Relaxed structures from a DFT study of Be on W's site at the coherent twin boundary on (112) in W (Im-3m)

They can include metastable forms and reference structures, such as a clean host or a free molecule. Learned potentials proposed many of the starting structures, and made any amorphous part.

A guest at one site (BeW167), relaxed in r2SCAN with the slip held:
168
Lattice="0 -8.9631 0 8.2331 4.4815 0 0 0 36.4246" pbc="T T T"
W 0.914 -6.722 1.221
W 3.661 -6.722 1.223
W 0.915 -2.241 1.223
W 3.658 -2.241 1.222
W 6.405 -2.241 1.224
W 6.404 2.241 1.223
W 0.004 -4.481 2.52
W 2.748 -4.481 2.516
W 5.492 -4.479 2.517
W 0.004 -0.001 2.52
W 2.748 0 2.516
W 5.492 -0.002 2.517
W 1.837 -6.722 3.813
W 1.836 -2.241 3.818
W 4.58 -2.241 3.816
W 7.325 -2.241 3.811
W 4.579 2.241 3.821
W 7.323 2.241 3.812
W 0.924 -4.48 5.095
W 3.671 -4.483 5.1
W 6.416 -4.479 5.102
W 0.924 -0.002 5.095
W 3.671 0.002 5.1
W 6.416 -0.003 5.102
W 0.013 -6.722 6.412
W 2.726 -6.722 6.407
W -0.001 -2.241 6.4
W 2.739 -2.241 6.403
W 5.487 -2.241 6.396
W 5.496 2.241 6.405
W 1.826 -4.499 7.671
W 4.575 -4.487 7.657
W 7.34 -4.46 7.678
W 1.826 0.017 7.671
W 4.575 0.005 7.657
W 7.34 -0.022 7.678
Be 0.883 -6.722 9.022
W 3.605 -6.722 9.022
W 0.895 -2.241 9.022
W 3.676 -2.241 9.022
W 6.377 -2.241 9.022
W 6.389 2.241 9.022
W 1.826 -4.499 10.374
W 4.575 -4.487 10.388
W 7.34 -4.46 10.367
W 1.826 0.017 10.374
W 4.575 0.005 10.388
W 7.34 -0.022 10.367
W 0.013 -6.722 11.633
W 2.726 -6.722 11.638
W -0.001 -2.241 11.645
W 2.739 -2.241 11.641
W 5.487 -2.241 11.648
W 5.496 2.241 11.64
W 0.924 -4.48 12.949
W 3.671 -4.483 12.944
W 6.416 -4.479 12.943
W 0.924 -0.002 12.949
W 3.671 0.002 12.944
W 6.416 -0.003 12.943
W 1.837 -6.722 14.232
W 1.836 -2.241 14.227
W 4.58 -2.241 14.229
W 7.325 -2.241 14.234
W 4.579 2.241 14.224
W 7.323 2.241 14.233
W 0.004 -4.481 15.525
W 2.748 -4.481 15.529
W 5.492 -4.479 15.528
W 0.004 -0.001 15.525
W 2.748 0 15.529
W 5.492 -0.002 15.528
W 0.914 -6.722 16.823
W 3.661 -6.722 16.822
W 0.915 -2.241 16.822
W 3.658 -2.241 16.822
W 6.405 -2.241 16.821
W 6.404 2.241 16.822
W 1.828 -4.482 18.118
W 4.573 -4.481 18.119
W 7.317 -4.482 18.12
W 1.828 0 18.118
W 4.573 0 18.119
W 7.317 0 18.12
W 2.742 -6.722 19.415
W 2.741 -2.241 19.415
W 5.485 -2.241 19.415
W 8.23 -2.241 19.415
W 5.485 2.241 19.416
W 8.231 2.241 19.415
W 0.91 -4.481 20.712
W 3.654 -4.482 20.712
W 6.399 -4.482 20.712
W 0.91 0 20.712
W 3.654 0 20.712
W 6.399 0.001 20.712
W 1.822 -6.722 22.009
W 1.822 -2.241 22.009
W 4.567 -2.241 22.008
W 7.311 -2.241 22.009
W 4.567 2.241 22.009
W 7.311 2.241 22.009
W 2.734 -4.482 23.297
W 5.478 -4.482 23.297
W 8.223 -4.482 23.297
W 2.734 0 23.297
W 5.478 0 23.297
W 8.223 0 23.297
W 0.918 -6.722 24.598
W 3.661 -6.722 24.598
W 0.918 -2.241 24.598
W 3.662 -2.241 24.598
W 6.406 -2.241 24.598
W 6.406 2.241 24.598
W 1.827 -4.481 25.863
W 4.571 -4.482 25.862
W 7.316 -4.482 25.863
W 1.827 0 25.863
W 4.571 0 25.862
W 7.316 0 25.863
W 0.021 -6.722 27.235
W 2.767 -6.722 27.235
W 0.021 -2.241 27.235
W 2.767 -2.241 27.235
W 5.511 -2.241 27.235
W 5.51 2.241 27.235
W 1.827 -4.481 28.606
W 4.571 -4.482 28.607
W 7.316 -4.482 28.606
W 1.827 0 28.606
W 4.571 0 28.607
W 7.316 0 28.606
W 0.918 -6.722 29.871
W 3.661 -6.722 29.871
W 0.918 -2.241 29.872
W 3.662 -2.241 29.871
W 6.406 -2.241 29.871
W 6.406 2.241 29.871
W 2.734 -4.482 31.173
W 5.478 -4.482 31.172
W 8.223 -4.482 31.172
W 2.734 0 31.173
W 5.478 0 31.172
W 8.223 0 31.172
W 1.822 -6.722 32.46
W 1.822 -2.241 32.46
W 4.567 -2.241 32.461
W 7.311 -2.241 32.46
W 4.567 2.241 32.461
W 7.311 2.241 32.46
W 0.91 -4.481 33.757
W 3.654 -4.482 33.758
W 6.399 -4.482 33.757
W 0.91 0 33.757
W 3.654 0 33.758
W 6.399 0.001 33.757
W 2.742 -6.722 35.054
W 2.741 -2.241 35.054
W 5.485 -2.241 35.055
W 8.23 -2.241 35.055
W 5.485 2.241 35.053
W 8.231 2.241 35.054
W 7.317 -4.482 36.349
W 7.317 0 36.349
W 1.828 -4.482 36.351
W 4.573 -4.481 36.35
W 1.828 0 36.351
W 4.573 0 36.35

A guest at one site (BeW167), relaxed in r2SCAN with the slip held:
168
Lattice="0 -8.9631 0 8.2331 4.4815 0 0 0 36.4246" pbc="T T T"
W 0.917 -6.721 1.228
W 3.662 -6.723 1.228
W 0.917 -2.242 1.228
W 3.662 -2.24 1.228
W 6.407 -2.243 1.227
W 6.407 2.243 1.227
W 0.001 -4.482 2.521
W 2.749 -4.482 2.527
W 5.493 -4.482 2.524
W 0.008 0 2.524
W 2.749 0 2.52
W 5.485 0 2.535
W 1.84 -6.719 3.819
W 1.84 -2.244 3.819
W 4.585 -2.235 3.819
W 7.325 -2.239 3.816
W 4.585 2.235 3.819
W 7.325 2.239 3.816
W 0.919 -4.482 5.103
W 3.675 -4.482 5.103
W 6.412 -4.482 5.106
W 0.923 0 5.098
W 6.425 0 5.112
W 3.637 0 5.151
W 0.021 -6.758 6.414
W 2.744 -6.722 6.405
W 0.021 -2.205 6.414
W 2.744 -2.241 6.405
W 5.492 -2.238 6.399
W 5.492 2.238 6.399
W 1.835 -4.482 7.64
Be 1.817 0 7.554
W 4.604 -4.482 7.666
W 7.343 -4.482 7.662
W 4.574 0 7.666
W 7.323 0 7.667
W 0.902 -6.736 9.013
W 3.639 -6.733 8.991
W 0.902 -2.227 9.013
W 3.639 -2.23 8.991
W 6.396 -2.245 9.028
W 6.396 2.245 9.028
W 1.831 0 10.265
W 1.83 -4.482 10.373
W 4.564 -4.482 10.384
W 7.318 -4.482 10.393
W 4.587 0 10.384
W 7.331 0 10.387
W 0.003 -6.726 11.635
W 2.741 -6.73 11.64
W 0.003 -2.237 11.635
W 2.741 -2.233 11.64
W 5.485 -2.241 11.647
W 5.485 2.241 11.647
W 0.926 -4.482 12.94
W 3.663 -4.482 12.938
W 6.411 -4.482 12.946
W 0.925 0 12.92
W 3.66 0 12.923
W 6.417 0 12.945
W 1.837 -6.724 14.225
W 1.837 -2.239 14.225
W 4.58 -2.239 14.229
W 7.326 -2.242 14.229
W 4.58 2.239 14.229
W 7.326 2.242 14.229
W 0.005 -4.482 15.527
W 2.747 -4.482 15.523
W 5.491 -4.482 15.526
W 0.006 0 15.523
W 2.745 0 15.522
W 5.49 0 15.523
W 0.916 -6.723 16.821
W 3.66 -6.723 16.821
W 0.916 -2.24 16.821
W 3.66 -2.24 16.821
W 6.406 -2.241 16.822
W 6.406 2.241 16.822
W 1.831 -4.482 18.119
W 4.574 -4.482 18.117
W 7.319 -4.482 18.117
W 1.83 0 18.117
W 4.575 0 18.117
W 7.318 0 18.117
W -0.001 -6.722 19.414
W 2.744 -6.723 19.414
W -0.001 -2.241 19.414
W 2.744 -2.24 19.414
W 5.488 -2.241 19.415
W 5.488 2.241 19.415
W 0.912 -4.482 20.711
W 3.656 -4.482 20.712
W 6.401 -4.482 20.711
W 0.912 0 20.711
W 3.656 0 20.711
W 6.401 0 20.711
W 1.823 -6.722 22.009
W 1.823 -2.241 22.009
W 4.568 -2.241 22.009
W 7.313 -2.24 22.009
W 4.568 2.241 22.009
W 7.313 2.24 22.009
W 2.735 -4.482 23.297
W 5.479 -4.482 23.297
W 8.224 -4.482 23.297
W 2.735 0 23.297
W 5.479 0 23.297
W 8.223 0 23.298
W 0.917 -6.722 24.599
W 3.661 -6.723 24.599
W 0.917 -2.241 24.599
W 3.661 -2.241 24.599
W 6.405 -2.241 24.599
W 6.405 2.241 24.599
W 1.825 -4.482 25.865
W 4.569 -4.482 25.865
W 7.313 -4.482 25.865
W 1.825 0 25.865
W 4.569 0 25.865
W 7.314 0 25.865
W 0.013 -6.723 27.237
W 2.758 -6.722 27.237
W 0.013 -2.24 27.237
W 2.758 -2.241 27.237
W 5.503 -2.241 27.238
W 5.503 2.241 27.238
W 1.821 -4.482 28.61
W 4.566 -4.482 28.609
W 7.311 -4.482 28.609
W 1.821 0 28.609
W 4.566 0 28.609
W 7.311 0 28.61
W 0.914 -6.722 29.875
W 3.658 -6.722 29.874
W 0.914 -2.241 29.875
W 3.658 -2.241 29.874
W 6.402 -2.24 29.874
W 6.402 2.24 29.874
W 2.732 -4.482 31.176
W 5.477 -4.482 31.176
W 8.221 -4.482 31.177
W 2.732 0 31.177
W 5.475 0 31.176
W 8.22 0 31.176
W 1.821 -6.722 32.464
W 1.821 -2.241 32.464
W 4.566 -2.241 32.465
W 7.311 -2.24 32.464
W 4.566 2.241 32.465
W 7.311 2.24 32.464
W 0.91 -4.482 33.763
W 3.653 -4.482 33.762
W 6.399 -4.482 33.764
W 0.91 0 33.763
W 3.653 0 33.764
W 6.399 0 33.762
W 2.742 -6.723 35.06
W 2.742 -2.24 35.06
W 5.486 -2.241 35.059
W 8.231 -2.24 35.058
W 5.486 2.241 35.059
W 8.231 2.24 35.058
W 1.829 -4.482 36.356
W 4.572 -4.482 36.357
W 7.317 -4.482 36.356
W 1.829 0 36.359
W 4.575 0 36.357
W 7.315 0 36.357

A guest at one site (BeW167), relaxed in r2SCAN with the slip held:
168
Lattice="0 -8.9631 0 8.2331 4.4815 0 0 0 36.4246" pbc="T T T"
W 0.919 -6.722 1.219
W 3.655 -6.722 1.23
W 0.916 -2.241 1.225
W 3.661 -2.241 1.225
W 6.408 -2.241 1.23
W 6.404 2.241 1.221
W 0.005 -4.479 2.516
W 2.751 -4.485 2.514
W 5.489 -4.484 2.514
W 0.005 -0.002 2.516
W 2.751 0.004 2.514
W 5.489 0.002 2.514
W 1.813 -6.722 3.841
W 1.836 -2.241 3.811
W 4.576 -2.241 3.815
W 7.324 -2.241 3.806
W 4.594 2.241 3.818
W 7.316 2.241 3.809
W 0.922 -4.476 5.09
W 3.665 -4.485 5.093
W 6.434 -4.448 5.113
W 0.922 -0.005 5.09
W 3.665 0.003 5.093
W 6.434 -0.033 5.113
Be 0.015 -6.722 6.354
W 2.743 -6.722 6.383
W 2.739 -2.241 6.398
W 5.482 -2.241 6.388
W 5.481 2.241 6.392
W 8.223 2.241 6.386
W 1.796 -4.514 7.624
W 1.796 0.032 7.624
W 4.575 -4.48 7.653
W 7.315 -4.473 7.653
W 4.575 -0.002 7.653
W 7.315 -0.008 7.653
W 0.9 -6.722 8.991
W 3.647 -6.722 9.014
W 0.904 -2.241 9.012
W 3.632 -2.241 9.008
W 6.393 -2.241 8.992
W 6.392 2.241 9.012
W 1.842 -4.486 10.375
W 4.585 -4.482 10.386
W 7.332 -4.484 10.38
W 1.842 0.005 10.375
W 4.585 0 10.386
W 7.332 0.002 10.38
W 2.743 -6.722 11.644
W 0.003 -2.241 11.64
W 2.744 -2.241 11.647
W 5.493 -2.241 11.642
W 8.232 -2.241 11.636
W 5.491 2.241 11.65
W 0.928 -4.483 12.944
W 3.672 -4.48 12.944
W 6.418 -4.481 12.945
W 0.928 0.001 12.944
W 3.672 -0.001 12.944
W 6.418 -0.001 12.945
W 1.836 -6.722 14.231
W 1.837 -2.241 14.232
W 4.582 -2.241 14.233
W 7.327 -2.241 14.232
W 4.581 2.241 14.234
W 7.327 2.241 14.233
W 0.004 -4.482 15.531
W 2.749 -4.481 15.53
W 5.493 -4.481 15.53
W 0.004 0 15.531
W 2.749 -0.001 15.53
W 5.493 0 15.53
W 0.916 -6.722 16.826
W 3.66 -6.722 16.826
W 0.915 -2.241 16.826
W 3.66 -2.241 16.825
W 6.404 -2.241 16.826
W 6.405 2.241 16.826
W 1.829 -4.482 18.122
W 4.573 -4.482 18.123
W 7.317 -4.481 18.122
W 1.829 0 18.122
W 4.573 0 18.123
W 7.317 0 18.122
W 2.741 -6.722 19.418
W 2.741 -2.241 19.418
W 5.485 -2.241 19.419
W 8.23 -2.241 19.418
W 5.486 2.241 19.419
W 8.23 2.241 19.419
W 0.909 -4.481 20.715
W 3.653 -4.482 20.715
W 6.398 -4.482 20.715
W 0.909 0 20.715
W 3.653 0 20.715
W 6.398 0 20.715
W 1.821 -6.722 22.012
W 1.821 -2.241 22.012
W 4.565 -2.241 22.012
W 7.31 -2.241 22.012
W 4.565 2.241 22.012
W 7.309 2.241 22.012
W 2.732 -4.482 23.3
W 5.476 -4.481 23.3
W 8.221 -4.482 23.3
W 2.732 0 23.3
W 5.476 0 23.3
W 8.221 0 23.3
W 0.914 -6.722 24.601
W 3.658 -6.722 24.601
W 0.914 -2.241 24.601
W 3.658 -2.241 24.601
W 6.402 -2.241 24.601
W 6.403 2.241 24.601
W 1.822 -4.481 25.867
W 4.566 -4.482 25.867
W 7.311 -4.481 25.866
W 1.822 0 25.867
W 4.566 0 25.867
W 7.311 0 25.866
W 0.014 -6.722 27.237
W 2.758 -6.722 27.238
W 0.015 -2.241 27.239
W 2.759 -2.241 27.238
W 5.504 -2.241 27.239
W 5.503 2.241 27.239
W 1.827 -4.482 28.609
W 4.572 -4.482 28.609
W 7.316 -4.482 28.609
W 1.827 0 28.609
W 4.572 0 28.609
W 7.316 0 28.609
W 0.919 -6.722 29.875
W 3.662 -6.722 29.875
W 0.919 -2.241 29.874
W 3.663 -2.241 29.875
W 6.407 -2.241 29.874
W 6.407 2.241 29.874
W 2.737 -4.482 31.175
W 5.481 -4.482 31.175
W 8.225 -4.482 31.174
W 2.737 0 31.175
W 5.481 0.001 31.175
W 8.225 0.001 31.174
W 1.824 -6.722 32.463
W 1.824 -2.241 32.463
W 4.57 -2.241 32.464
W 7.314 -2.241 32.463
W 4.57 2.241 32.463
W 7.314 2.241 32.464
W 0.914 -4.482 33.761
W 3.658 -4.481 33.76
W 6.403 -4.482 33.759
W 0.914 0 33.761
W 3.658 0 33.76
W 6.403 0.001 33.759
W 2.748 -6.722 35.058
W 0.001 -2.241 35.057
W 2.745 -2.241 35.058
W 5.49 -2.241 35.058
W 8.232 -2.241 35.06
W 5.489 2.241 35.059
W 1.833 -4.482 36.352
W 4.578 -4.478 36.352
W 7.321 -4.481 36.354
W 1.833 0.001 36.352
W 4.578 -0.003 36.352
W 7.321 0 36.354

A guest at one site (BeW167), relaxed in r2SCAN with the slip held:
168
Lattice="0 -8.9631 0 8.2331 4.4815 0 0 0 36.4246" pbc="T T T"
Be 0.916 -6.722 1.211
W 3.661 -6.722 1.211
W 0.916 -2.241 1.212
W 3.67 -2.241 1.216
W 6.407 -2.241 1.212
W 6.395 2.241 1.205
W 0.003 -4.476 2.499
W 2.725 -4.512 2.484
W 5.497 -4.48 2.503
W 0.003 -0.005 2.499
W 2.725 0.031 2.484
W 5.497 -0.002 2.503
W 1.833 -6.722 3.791
W 1.843 -2.241 3.794
W 4.567 -2.241 3.786
W 7.35 -2.241 3.759
W 4.582 2.241 3.792
W 7.326 2.241 3.789
W 0.923 -4.481 5.075
W 3.67 -4.479 5.079
W 6.411 -4.478 5.079
W 0.923 -0.001 5.075
W 3.67 -0.003 5.079
W 6.411 -0.004 5.079
W 2.737 -6.722 6.371
W 2.743 -2.241 6.376
W 5.494 -2.241 6.367
W 8.228 -2.241 6.379
W 5.486 2.241 6.371
W 8.231 2.241 6.372
W 1.833 -4.481 7.638
W 4.575 -4.484 7.639
W 7.321 -4.482 7.641
W 1.833 0 7.638
W 4.575 0.002 7.639
W 7.321 0 7.641
W 0.902 -6.722 9.01
W 3.647 -6.722 9.005
W 0.904 -2.241 9.012
W 3.648 -2.241 9.01
W 6.391 -2.241 9.009
W 6.393 2.241 9.01
W 1.837 -4.481 10.383
W 4.583 -4.481 10.383
W 7.326 -4.481 10.384
W 1.837 -0.001 10.383
W 4.583 0 10.383
W 7.326 -0.001 10.384
W 0 -6.722 11.649
W 2.744 -6.722 11.646
W 2.744 -2.241 11.648
W 5.488 -2.241 11.647
W 5.488 2.241 11.646
W 8.232 2.241 11.647
W 0.927 -4.482 12.949
W 3.671 -4.482 12.949
W 6.415 -4.481 12.95
W 0.927 0 12.949
W 3.671 0 12.949
W 6.415 0 12.95
W 1.837 -6.722 14.237
W 1.837 -2.241 14.237
W 4.581 -2.241 14.237
W 7.325 -2.241 14.237
W 4.581 2.241 14.237
W 7.325 2.241 14.237
W 0.004 -4.482 15.535
W 2.748 -4.482 15.535
W 5.493 -4.481 15.535
W 0.004 0 15.535
W 2.748 0 15.535
W 5.493 0 15.535
W 0.917 -6.722 16.83
W 3.66 -6.722 16.831
W 0.916 -2.241 16.83
W 3.66 -2.241 16.831
W 6.405 -2.241 16.831
W 6.405 2.241 16.83
W 1.83 -4.482 18.127
W 4.574 -4.482 18.127
W 7.319 -4.481 18.127
W 1.83 0 18.127
W 4.574 0 18.127
W 7.319 0 18.127
W 2.743 -6.722 19.423
W 2.743 -2.241 19.423
W 5.487 -2.241 19.423
W 8.231 -2.241 19.423
W 5.487 2.241 19.423
W 8.232 2.241 19.423
W 0.911 -4.481 20.72
W 3.655 -4.481 20.719
W 6.399 -4.482 20.719
W 0.911 0 20.72
W 3.655 0 20.719
W 6.399 0 20.719
W 1.822 -6.722 22.017
W 1.822 -2.241 22.017
W 4.567 -2.241 22.017
W 7.311 -2.241 22.017
W 4.567 2.241 22.017
W 7.311 2.241 22.016
W 2.733 -4.482 23.305
W 5.477 -4.482 23.304
W 8.222 -4.481 23.304
W 2.733 0 23.305
W 5.477 0 23.304
W 8.222 0 23.304
W 0.914 -6.722 24.606
W 3.659 -6.722 24.605
W 0.915 -2.241 24.606
W 3.659 -2.241 24.606
W 6.404 -2.241 24.606
W 6.404 2.241 24.606
W 1.822 -4.482 25.871
W 4.567 -4.482 25.87
W 7.311 -4.482 25.871
W 1.822 0 25.871
W 4.567 0 25.87
W 7.311 0 25.871
W 0.012 -6.722 27.246
W 2.756 -6.722 27.243
W 0.011 -2.241 27.243
W 2.756 -2.241 27.244
W 5.502 -2.241 27.245
W 5.499 2.241 27.242
W 1.824 -4.481 28.616
W 4.569 -4.481 28.613
W 7.314 -4.483 28.614
W 1.824 0 28.616
W 4.569 0 28.613
W 7.314 0.001 28.614
W 0.914 -6.722 29.882
W 3.662 -6.722 29.881
W 0.917 -2.241 29.881
W 3.66 -2.241 29.881
W 6.405 -2.241 29.883
W 6.404 2.241 29.883
W 2.736 -4.482 31.181
W 5.481 -4.478 31.181
W 8.224 -4.481 31.182
W 2.736 0.001 31.181
W 5.481 -0.003 31.181
W 8.224 0 31.182
W 1.825 -6.722 32.465
W 1.824 -2.241 32.472
W 4.567 -2.241 32.472
W 7.316 -2.241 32.474
W 4.561 2.241 32.477
W 7.311 2.241 32.467
W 0.914 -4.48 33.765
W 3.659 -4.485 33.762
W 6.399 -4.484 33.762
W 0.914 -0.002 33.765
W 3.659 0.004 33.762
W 6.399 0.003 33.762
W 0.002 -6.722 35.058
W 2.717 -6.722 35.092
W 2.742 -2.241 35.06
W 5.485 -2.241 35.057
W 5.503 2.241 35.063
W 8.226 2.241 35.055
W 1.831 -4.478 36.348
W 4.57 -4.483 36.344
W 1.831 -0.004 36.348
W 4.57 0.002 36.344
W 7.343 -4.45 36.364
W 7.343 -0.032 36.364

A guest at one site (BeW167), relaxed in r2SCAN with the slip held:
168
Lattice="0 -8.9631 0 8.2331 4.4815 0 0 0 36.4246" pbc="T T T"
W 3.636 -6.754 1.188
W 0.914 -6.717 1.204
W 0.914 -2.246 1.204
W 3.636 -2.209 1.188
W 6.409 -2.242 1.208
W 6.409 2.242 1.208
W 0.005 -4.482 2.493
W 2.754 -4.482 2.496
W 5.479 -4.482 2.49
W 0.029 0 2.461
W 2.743 0 2.495
W 5.495 0 2.494
W 1.834 -6.722 3.789
W 1.834 -2.242 3.789
W 4.581 -2.243 3.791
W 7.322 -2.244 3.792
W 4.581 2.243 3.791
W 7.322 2.244 3.792
W 0.925 -4.482 5.072
W 3.67 -4.482 5.077
W 6.42 -4.482 5.068
W 0.921 0 5.078
W 3.668 0 5.069
W 6.414 0 5.072
W 2.741 -6.723 6.374
W 2.741 -2.24 6.374
W 5.485 -2.238 6.377
W 8.23 -2.241 6.376
W 5.485 2.238 6.377
W 8.23 2.241 6.376
W 1.835 -4.482 7.64
W 4.579 -4.482 7.639
W 7.321 -4.482 7.64
W 1.837 0 7.634
W 4.577 0 7.639
W 7.325 0 7.641
W 0.904 -6.723 9.012
W 3.649 -6.722 9.014
W 0.904 -2.24 9.012
W 3.649 -2.241 9.014
W 6.392 -2.24 9.012
W 6.392 2.24 9.012
W 1.839 -4.482 10.385
W 4.583 -4.482 10.384
W 7.327 -4.482 10.385
W 1.839 0 10.383
W 4.584 0 10.384
W 7.328 0 10.384
W 0.001 -6.722 11.649
W 2.745 -6.723 11.649
W 0.001 -2.241 11.649
W 2.745 -2.241 11.649
W 5.49 -2.241 11.65
W 5.49 2.241 11.65
W 0.928 -4.482 12.952
W 3.672 -4.482 12.951
W 6.416 -4.482 12.951
W 0.927 0 12.951
W 3.672 0 12.951
W 6.416 0 12.951
W 1.837 -6.722 14.239
W 1.837 -2.241 14.239
W 4.582 -2.241 14.239
W 7.326 -2.241 14.239
W 4.582 2.241 14.239
W 7.326 2.241 14.239
W 0.005 -4.482 15.536
W 2.749 -4.482 15.537
W 5.493 -4.482 15.536
W 0.005 0 15.536
W 2.749 0 15.536
W 5.493 0 15.536
W 0.917 -6.722 16.832
W 3.661 -6.722 16.832
W 0.917 -2.241 16.832
W 3.661 -2.241 16.832
W 6.405 -2.241 16.832
W 6.405 2.241 16.832
W 1.83 -4.482 18.128
W 4.574 -4.482 18.128
W 7.318 -4.482 18.129
W 1.83 0 18.128
W 4.574 0 18.128
W 7.318 0 18.129
W 2.743 -6.722 19.425
W 2.743 -2.241 19.425
W 5.487 -2.241 19.425
W 8.231 -2.241 19.425
W 5.487 2.241 19.425
W 8.231 2.241 19.425
W 0.91 -4.482 20.72
W 3.654 -4.482 20.721
W 6.399 -4.482 20.721
W 0.91 0 20.721
W 3.654 0 20.721
W 6.399 0 20.721
W 1.822 -6.722 22.018
W 1.822 -2.241 22.018
W 4.566 -2.241 22.018
W 7.31 -2.241 22.018
W 4.566 2.241 22.018
W 7.31 2.241 22.018
W 2.732 -4.482 23.305
W 5.476 -4.482 23.306
W 8.22 -4.482 23.306
W 2.732 0 23.306
W 5.476 0 23.306
W 8.221 0 23.306
W 0.914 -6.723 24.608
W 3.658 -6.722 24.608
W 0.914 -2.241 24.608
W 3.658 -2.241 24.608
W 6.402 -2.24 24.607
W 6.402 2.24 24.607
W 1.821 -4.482 25.872
W 4.564 -4.482 25.873
W 7.309 -4.482 25.873
W 1.82 0 25.874
W 4.565 0 25.872
W 7.309 0 25.873
W 0.011 -6.722 27.243
W 2.755 -6.723 27.245
W 0.011 -2.241 27.243
W 2.755 -2.24 27.245
W 5.5 -2.241 27.245
W 5.5 2.241 27.245
W 1.824 -4.482 28.617
W 4.568 -4.482 28.616
W 7.315 -4.482 28.618
W 1.822 0 28.623
W 4.571 0 28.617
W 7.313 0 28.618
W 0.918 -6.723 29.883
W 3.663 -6.723 29.881
W 0.918 -2.24 29.883
W 3.663 -2.24 29.881
W 6.407 -2.243 29.88
W 6.407 2.243 29.88
W 2.734 -4.482 31.185
W 5.479 -4.482 31.185
W 8.224 -4.482 31.188
W 2.738 0 31.179
W 5.472 0 31.189
W 8.222 0 31.18
W 1.825 -6.722 32.468
W 1.825 -2.242 32.468
W 4.57 -2.238 32.465
W 7.311 -2.239 32.466
W 4.57 2.238 32.465
W 7.311 2.239 32.466
W 0.905 -4.482 33.761
W 3.654 -4.482 33.764
W 6.398 -4.482 33.763
W 0.916 0 33.762
W 3.63 0 33.796
W 6.413 0 33.767
W 5.483 -2.239 35.049
W 5.483 2.239 35.049
W 0.023 -6.754 35.069
W 2.745 -6.717 35.053
W 0.023 -2.209 35.069
W 2.745 -2.246 35.053
W 1.83 -4.482 36.341
W 4.583 -4.482 36.346
W 7.319 -4.482 36.341
Be 1.83 0 36.341
W 4.573 0 36.34
W 7.309 0 36.336
